Relaxed crystal structures

Zn15Hf16RuO48 (P1), relaxed in HSE06:
{"group": "P1", "cell": {"a": 9.387, "b": 9.387, "c": 11.365, "alpha": 85.32, "beta": 69.9, "gamma": 96.25}, "sites": [["Ru", "1a", 0.1573, 0.2354, 0.2745], ["Hf", "1a", -0.0013, -0.0009, 0.0004], ["Hf", "1a", 0.4918, 0.2478, 0.1265], ["Hf", "1a", 0.0036, 0.4931, 0.2479], ["Hf", "1a", 0.5005, 0.7509, 0.3759], ["Hf", "1a", 0.0016, 0.0043, 0.4935], ["Hf", "1a", 0.5008, 0.2516, 0.6253], ["Hf", "1a", 0.0011, 0.5007, 0.7515], ["Hf", "1a", 0.4995, 0.7501, 0.8747], ["Hf", "1a", 0.2538, 0.3802, 0.4428], ["Hf", "1a", 0.7512, 0.626, 0.5626], ["Hf", "1a", 0.2495, 0.8757, 0.6874], ["Hf", "1a", 0.7497, 0.1231, 0.8131], ["Hf", "1a", 0.2488, 0.3735, 0.9392], ["Hf", "1a", 0.7496, 0.6249, 0.0625], ["Hf", "1a", 0.2469, 0.8765, 0.1875], ["Hf", "1a", 0.7537, 0.1257, 0.3096], ["Zn", "1a", 0.6466, 0.4651, 0.3706], ["Zn", "1a", 0.1387, 0.7153, 0.499], ["Zn", "1a", 0.6411, 0.9617, 0.6193], ["Zn", "1a", 0.1418, 0.2094, 0.749], ["Zn", "1a", 0.6411, 0.4599, 0.8725], ["Zn", "1a", 0.1389, 0.7096, 0.9965], ["Zn", "1a", 0.6384, 0.9614, 0.1209], ["Zn", "1a", 0.3917, 0.5866, 0.6851], ["Zn", "1a", 0.8922, 0.836, 0.8045], ["Zn", "1a", 0.3903, 0.0857, 0.9311], ["Zn", "1a", 0.8837, 0.335, 0.0574], ["Zn", "1a", 0.3928, 0.5959, 0.183], ["Zn", "1a", 0.8888, 0.8289, 0.3068], ["Zn", "1a", 0.4, 0.0861, 0.435], ["Zn", "1a", 0.8869, 0.3364, 0.5669], ["O", "1a", 0.2972, 0.0959, 0.159], ["O", "1a", 0.8024, 0.3459, 0.2793], ["O", "1a", 0.3006, 0.5987, 0.411], ["O", "1a", 0.8035, 0.847, 0.5304], ["O", "1a", 0.3037, 0.0967, 0.6554], ["O", "1a", 0.8038, 0.3451, 0.7806], ["O", "1a", 0.302, 0.5954, 0.9071], ["O", "1a", 0.8008, 0.8459, 0.0335], ["O", "1a", 0.113, 0.3532, 0.1243], ["O", "1a", 0.6076, 0.6075, 0.2482], ["O", "1a", 0.1065, 0.8557, 0.3726], ["O", "1a", 0.6083, 0.1078, 0.4959], ["O", "1a", 0.1115, 0.3566, 0.6261], ["O", "1a", 0.6096, 0.6065, 0.7485], ["O", "1a", 0.1081, 0.8562, 0.873], ["O", "1a", 0.6068, 0.107, 0.9979], ["O", "1a", 0.9474, 0.0865, 0.3401], ["O", "1a", 0.4489, 0.3361, 0.4677], ["O", "1a", 0.9451, 0.5804, 0.5939], ["O", "1a", 0.4451, 0.8321, 0.7174], ["O", "1a", 0.9446, 0.0796, 0.8425], ["O", "1a", 0.4446, 0.3294, 0.9663], ["O", "1a", 0.9438, 0.5789, 0.0935], ["O", "1a", 0.4426, 0.8298, 0.2183], ["O", "1a", 0.3599, 0.3828, 0.2395], ["O", "1a", 0.8575, 0.6191, 0.3644], ["O", "1a", 0.36, 0.8745, 0.4898], ["O", "1a", 0.86, 0.1234, 0.6139], ["O", "1a", 0.359, 0.3744, 0.7396], ["O", "1a", 0.8597, 0.6252, 0.8644], ["O", "1a", 0.3585, 0.875, 0.9895], ["O", "1a", 0.8573, 0.1245, 0.1124], ["O", "1a", 0.049, 0.384, 0.3943], ["O", "1a", 0.5531, 0.6367, 0.513], ["O", "1a", 0.054, 0.8849, 0.6335], ["O", "1a", 0.5536, 0.1341, 0.7607], ["O", "1a", 0.0505, 0.3851, 0.8898], ["O", "1a", 0.5529, 0.6368, 0.0115], ["O", "1a", 0.0503, 0.882, 0.1367], ["O", "1a", 0.5526, 0.1353, 0.2602], ["O", "1a", 0.2029, 0.1499, 0.4345], ["O", "1a", 0.6948, 0.4004, 0.5603], ["O", "1a", 0.1952, 0.6499, 0.6852], ["O", "1a", 0.6952, 0.8991, 0.8085], ["O", "1a", 0.1946, 0.1489, 0.9304], ["O", "1a", 0.6901, 0.4, 0.057], ["O", "1a", 0.1929, 0.649, 0.1843], ["O", "1a", 0.696, 0.8998, 0.309]]}
